Relaxed structures: P42/mnm RuO2(100) on Fm-3m CdO(100)

5 cells of RuO2(100) on 6 of CdO(100), with [012] along [01-3]; the film is strained by −0.1% and −4.3% in the plane and +2.9% along its normal. The learned potential PET-MAD placed the film on the substrate, for up to three pairs of terminations. DFT then relaxed up to 6 Å on each side of the interface, with the rest of the substrate held and the rest of the film rigid, and the same atoms of each slab alone.

The strained slab of P42/mnm RuO2(100) alone (60 O and 30 Ru atoms), relaxed in r2SCAN+rVV10:
90
Lattice="3.3274 6.6548 0 -6.6548 6.6548 0 0 0 26.88" pbc="T T F"
O -1.289 4.058 6.744
O -5.965 6.758 6.742
O -3.296 8.082 6.749
O -0.625 9.397 6.748
O 1.36 5.409 6.751
Ru -2.872 3.905 7.754
Ru -0.222 5.234 7.755
Ru 2.44 6.576 7.752
Ru -4.878 7.91 7.753
Ru -2.208 9.238 7.755
O -0.011 1.505 8.582
O -2.008 5.499 8.574
O 0.656 6.823 8.582
O -4.005 9.491 8.576
O -1.339 10.823 8.572
O -2.325 2.802 9.156
O 0.334 4.13 9.156
O -4.324 6.799 9.152
O -1.661 8.132 9.159
O -3.659 12.12 9.153
Ru -5.242 5.31 10.046
Ru -2.581 6.641 10.047
Ru 0.083 7.967 10.049
Ru -4.575 10.63 10.047
Ru -0.583 2.644 10.054
O 1.163 2.482 10.931
O -3.495 5.144 10.925
O -0.835 6.473 10.927
O 1.828 7.806 10.933
O -2.827 10.47 10.927
O -1.163 3.81 11.465
O 1.499 5.143 11.46
O -5.822 6.475 11.459
O -3.161 7.806 11.461
O -0.497 9.134 11.462
Ru -2.901 3.956 12.357
Ru -0.238 5.287 12.357
Ru 2.424 6.616 12.358
Ru -4.897 7.949 12.358
Ru -2.234 9.28 12.356
O 0.019 1.439 13.25
O -1.978 5.432 13.25
O 0.684 6.763 13.25
O -3.974 9.425 13.25
O -1.312 10.756 13.25
O -2.308 2.771 13.741
O 0.354 4.102 13.741
O -4.304 6.764 13.741
O -1.642 8.095 13.741
O -3.639 12.088 13.741
Ru -0.581 2.632 14.647
Ru -5.239 5.294 14.647
Ru -2.577 6.625 14.647
Ru 0.085 7.956 14.647
Ru -4.574 10.618 14.647
O 1.154 2.493 15.537
O -3.504 5.154 15.537
O -0.842 6.485 15.537
O 1.82 7.816 15.537
O -2.839 10.478 15.537
O -1.173 3.824 16.06
O 1.489 5.155 16.06
O -5.832 6.486 16.06
O -3.17 7.817 16.06
O -0.508 9.148 16.06
Ru -2.912 3.973 16.954
Ru -0.25 5.304 16.954
Ru 2.412 6.635 16.954
Ru -4.909 7.966 16.954
Ru -2.247 9.297 16.954
O 0.007 1.462 17.856
O -1.989 5.455 17.856
O 0.672 6.786 17.856
O -3.986 9.448 17.856
O -1.324 10.779 17.856
O -2.336 2.819 18.41
O 0.326 4.15 18.41
O -4.332 6.812 18.41
O -1.67 8.143 18.41
O -3.667 12.136 18.41
Ru -0.55 2.575 19.255
Ru -5.209 5.237 19.255
Ru -2.547 6.568 19.255
Ru 0.115 7.899 19.255
Ru -4.543 10.561 19.255
O 1.033 2.736 20.252
O -3.625 5.398 20.252
O -0.963 6.729 20.252
O 1.699 8.06 20.252
O -2.96 10.722 20.252
